Relaxed surfaces of BiNaTc2O6 (Pmn21)

Miller indices refer to the conventional cell with roughly a = 7.8 Å, b = 5.6 Å, c = 5.5 Å. A slab's termination, or an adsorbate's site, needn't be the most stable one. Unless it was free, the lattice is the bulk crystal's, which may come from another functional.

A (100) slab (4 Bi, 4 Na, 24 O and 8 Tc atoms), relaxed in r2SCAN+rVV10 with the first 14 atoms held:
40
Lattice="5.4121 0 0 0 5.5488 0 0 0 28.7753" pbc="T T F"
Tc 0.009 4.149 11.644
Tc 2.715 1.399 11.671
O 4.325 0.247 11.99
O 3.791 3.041 12.022
O 2.247 1.273 13.599
Na 5.363 1.633 13.599
O 0.524 4.008 13.599
Bi 2.758 4.418 13.599
O 4.325 0.247 15.209
O 3.791 3.041 15.176
Tc 2.715 1.399 15.527
Tc 0.009 4.149 15.554
O 1.085 2.508 15.905
O 1.618 5.302 15.873
O 3.876 2.906 7.448
O 4.239 0.168 7.534
Tc 2.773 1.377 7.857
Tc 5.287 4.11 7.865
O 1.136 2.566 8.087
O 1.462 5.411 8.155
Bi 0.141 1.155 9.589
Na 2.597 3.948 9.628
O 3.206 1.558 9.71
O 4.891 4.259 9.721
O 1.112 2.533 11.27
O 1.608 5.315 11.299
Bi 0.023 1.129 17.467
O 3.238 1.547 17.475
Na 2.668 3.91 17.477
O 4.99 4.273 17.48
O 1.048 2.439 19.112
O 1.765 5.149 19.259
Tc 2.741 1.408 19.48
Tc 5.403 4.127 19.45
O 4.382 0.277 19.749
O 3.736 3.088 19.818
Na 0.059 1.674 21.261
Bi 2.559 4.517 21.325
O 2.322 1.132 21.376
O 0.506 4.002 21.357

A (210) slab (8 Bi, 8 Na, 48 O and 16 Tc atoms), relaxed in r2SCAN+rVV10:
80
Lattice="5.4121 0 0 0 13.545 0 0 0 27.2536" pbc="T T F"
O 4.899 6.032 6.864
O 5.235 12.597 7.131
Na 0.092 3.717 7.839
Bi 5.163 10.513 7.945
O 3.083 10.395 8.249
O 2.404 3.828 8.279
Tc 5.297 6.77 8.335
Tc 0.075 0.323 8.419
O 4.371 1.744 8.519
O 1.592 7.717 8.548
O 1.782 0.875 8.629
O 4.363 8.223 9.078
Tc 2.736 2.405 9.548
Bi 2.852 5.616 9.522
O 5.026 12.253 9.49
O 0.501 5.461 9.555
Tc 2.622 9.038 9.625
Na 2.697 12.241 9.634
O 0.957 10.104 9.95
O 3.829 3.772 10.436
O 1.125 2.921 10.614
O 3.723 10.216 10.914
O 3.171 1.126 11.146
O 2.299 7.884 11.219
Tc 0.008 11.267 11.237
Bi 0.015 1.001 11.296
Tc 0.055 4.499 11.307
Na 5.357 8.162 11.4
O 1.545 12.481 11.598
O 4.375 6.058 11.88
O 1.628 5.257 12.219
O 4.333 12.469 12.377
Na 2.69 3.204 12.694
Tc 2.736 0.009 12.799
Tc 2.739 6.804 12.755
O 0.516 10.083 12.762
O 5.01 3.449 12.897
Bi 2.79 10.275 12.965
O 1.22 1.185 13.322
O 3.836 8.352 13.475
O 1.13 7.518 13.784
O 3.927 1.14 13.937
Bi 0.084 5.595 14.294
O 2.304 12.421 14.361
Tc 0.03 2.316 14.46
O 3.222 5.787 14.496
Tc 0.033 9.066 14.503
Na 5.396 12.665 14.564
O 1.627 3.401 14.882
O 4.334 10.613 15.039
O 1.67 9.811 15.378
O 4.252 3.389 15.66
Na 2.651 7.708 15.859
Bi 2.72 1.323 15.963
Tc 2.715 4.603 16.021
O 5.006 7.985 16.038
Tc 2.761 11.37 15.952
O 0.465 1.199 16.113
O 1.017 5.653 16.344
O 3.832 12.948 16.645
O 1.123 12.098 16.822
O 3.663 5.766 17.308
Na 5.403 3.628 17.624
Tc 5.328 6.831 17.633
Bi 0.146 10.254 17.736
O 3.207 10.409 17.703
Tc 0.029 13.464 17.71
O 2.32 3.617 17.768
O 1.657 7.647 18.181
O 4.489 1.45 18.63
O 1.665 0.58 18.739
O 4.298 8.152 18.71
Tc 2.782 2.002 18.84
Tc 2.591 9.1 18.924
O 0.376 5.475 19.009
O 5.11 12.041 18.979
Bi 2.457 5.357 19.313
Na 2.798 12.152 19.42
O 2.528 3.273 20.127
O 2.193 9.838 20.395

A (011) slab (6 Bi, 6 Na, 36 O and 12 Tc atoms), relaxed in r2SCAN+rVV10 with the first 20 atoms held:
60
Lattice="7.7661 0 0 0 7.7512 0 0 0 25.1309" pbc="T T F"
O 1.577 2.934 11.315
O 6.189 2.934 11.315
O 3.883 4.63 11.284
O 0 0.591 11.444
Tc 1.928 1.008 11.69
Tc 5.838 1.008 11.69
Tc 1.955 4.866 11.707
Tc 5.811 4.866 11.707
O 3.883 1.469 11.96
O 2.273 6.815 12.055
O 5.493 6.815 12.055
O 0 5.124 12.175
Na 0 3.024 13.423
Bi 0 6.978 13.488
O 1.61 1.307 13.647
O 6.156 1.307 13.647
O 2.306 4.443 13.624
O 5.46 4.443 13.624
Bi 3.883 2.735 13.847
Na 3.883 6.548 13.766
O 3.883 0.975 7.475
O 1.761 6.899 7.494
O 6.007 6.899 7.493
O 0.001 4.668 7.642
Tc 2.033 1.008 7.886
Tc 5.734 1.008 7.886
Tc 1.919 5.039 7.916
Tc 5.849 5.039 7.916
O 2.051 3.024 8.141
O 5.715 3.024 8.141
O 3.884 5.238 8.124
O 0 1.224 8.169
Bi 0 3.061 9.368
Na 0.001 7.013 9.487
O 2.316 0.664 9.742
O 5.45 0.664 9.742
Na 3.884 2.833 9.743
O 1.663 5.397 9.778
O 6.104 5.397 9.778
Bi 3.883 6.639 9.963
O 3.883 0.691 15.102
O 1.55 6.674 15.194
O 6.216 6.673 15.195
O 0 4.178 15.398
Tc 1.935 0.863 15.596
Tc 5.83 0.863 15.596
Tc 1.958 4.776 15.597
Tc 5.808 4.775 15.597
O 2.29 2.817 15.976
O 5.475 2.817 15.975
O 3.883 5.388 15.988
O 0 1.156 16.084
Na 0 6.822 17.305
Bi 0.002 3.316 17.399
O 2.4 0.303 17.461
O 5.366 0.303 17.461
Na 3.883 2.251 17.509
O 1.499 4.925 17.504
O 6.268 4.923 17.505
Bi 3.883 6.605 17.817

A (110) slab (6 Bi, 6 Na, 36 O and 12 Tc atoms), relaxed in r2SCAN+rVV10:
60
Lattice="5.4121 0 0 0 9.5447 0 0 0 28.5509" pbc="T T F"
O 4.776 3.486 7.299
O 1.85 9.435 7.287
Na 5.235 0.852 7.41
O 4.398 8.317 7.778
Tc 2.72 8.709 8.566
Tc 5.295 3.689 8.898
Bi 0.138 7.116 9.146
O 1.545 4.643 9.41
O 0.592 2.023 9.472
O 3.208 7.188 9.838
O 3.671 0.362 9.879
O 1.053 8.91 9.9
Bi 2.884 2.506 10.068
O 4.341 4.824 10.086
Tc 2.635 5.594 10.841
Tc 0.004 0.689 10.905
O 1.059 6.478 11.593
Na 2.639 8.587 11.791
O 4.257 2.093 11.86
O 2.25 3.885 11.904
O 1.561 1.195 12.03
Na 5.34 4.182 12.239
O 4.896 8.861 12.202
O 3.735 6.257 12.418
Tc 5.409 7.164 13.08
Tc 2.68 2.41 13.164
O 1.61 8.097 13.879
O 0.496 5.492 14.14
Bi 0.035 0.601 14.159
O 3.821 3.63 14.233
O 1.115 2.761 14.317
O 3.201 0.898 14.412
Bi 2.742 5.785 14.39
O 4.317 7.84 14.672
Tc 5.387 3.978 15.386
Tc 2.702 8.77 15.47
O 1.027 0.131 16.133
Na 2.633 2.206 16.312
O 2.191 7.072 16.348
O 4.267 5.193 16.521
O 4.956 2.503 16.646
O 1.551 4.296 16.691
Na 5.345 7.345 16.758
O 3.764 9.456 16.959
Tc 2.709 5.701 17.645
Tc 5.341 0.795 17.71
O 1.635 1.563 18.465
Bi 0.175 3.884 18.48
O 3.759 7.024 18.649
O 0.964 6.028 18.668
O 0.5 8.747 18.714
O 4.25 1.749 19.14
O 3.295 4.368 19.081
Bi 2.844 8.818 19.404
Tc 2.586 2.702 19.651
Tc 0.014 7.224 19.983
O 1.693 7.616 20.771
Na 2.529 5.539 21.141
O 2.065 2.902 21.251
O 4.557 6.5 21.264

A (120) slab (8 Bi, 8 Na, 48 O and 16 Tc atoms), relaxed in r2SCAN+rVV10:
80
Lattice="5.4121 0 0 0 16.4936 0 0 0 25.2386" pbc="T T F"
O 4.156 16.458 7.588
O 2.227 1.973 7.821
O 0.756 9.945 7.773
O 3.604 8.825 7.89
Bi 2.614 11.106 8.037
Tc 2.601 3.75 8.052
Na 5.369 1.85 8.233
O 1.341 5.02 8.303
O 1.73 13.1 8.374
O 4.258 4.234 8.572
Tc 5.185 8.775 8.724
Tc 2.835 0.291 8.775
Bi 0.039 14.572 8.888
Na 2.641 6.903 9.036
O 4.33 12.678 9.105
O 5.011 6.932 9.322
O 3.32 15.102 9.695
O 0.987 0.376 9.841
Tc 0.068 5.064 9.889
O 1.531 8.605 10.038
Tc 2.741 13.289 10.09
O 3.684 1.281 10.182
O 2.249 11.257 10.192
O 4.424 9.491 10.308
O 0.465 3.138 10.465
Bi 2.657 3.215 10.917
Na 5.388 11.547 10.877
O 0.983 13.982 10.89
O 1.595 5.738 10.951
Tc 0.016 1.277 11.263
Tc 2.68 9.581 11.298
O 4.27 5.275 11.497
Bi 0.108 7.724 11.659
O 3.792 13.445 11.764
Na 2.633 15.943 11.845
O 4.949 16.058 12.138
O 3.2 7.859 12.156
O 1.659 1.514 12.372
O 1.068 9.643 12.501
Tc 2.716 5.958 12.6
Tc 0.01 14.195 12.635
O 3.774 10.511 12.734
O 4.365 2.146 12.863
O 2.243 4.095 13.096
O 0.494 12.294 13.078
Na 5.339 4.211 13.39
O 1.085 6.708 13.471
Bi 2.814 12.43 13.575
O 1.564 14.879 13.738
Tc 5.386 10.573 13.937
Tc 2.722 2.383 13.972
Bi 5.364 0.446 14.318
O 3.689 6.172 14.345
O 4.301 14.416 14.284
Na 2.682 8.606 14.358
O 3.171 0.522 14.77
O 1.718 10.663 14.927
O 4.955 8.897 15.043
O 0.979 2.379 15.054
Tc 0.034 6.865 15.144
O 4.237 11.548 15.197
Tc 2.774 15.09 15.346
O 3.693 3.284 15.394
O 0.614 5.052 15.54
O 2.305 13.222 15.912
O 1.625 7.476 16.129
Na 5.348 13.25 16.198
Bi 2.745 5.582 16.347
Tc 0.13 3.369 16.46
Tc 2.48 11.378 16.511
O 1.552 15.919 16.663
O 4.437 7.054 16.861
O 4.047 15.135 16.932
Na 2.663 1.81 17.001
Bi 5.321 9.047 17.198
Tc 5.308 16.404 17.183
O 0.899 11.329 17.345
O 4.934 1.687 17.415
O 3.463 10.208 17.461
O 1.451 3.696 17.647
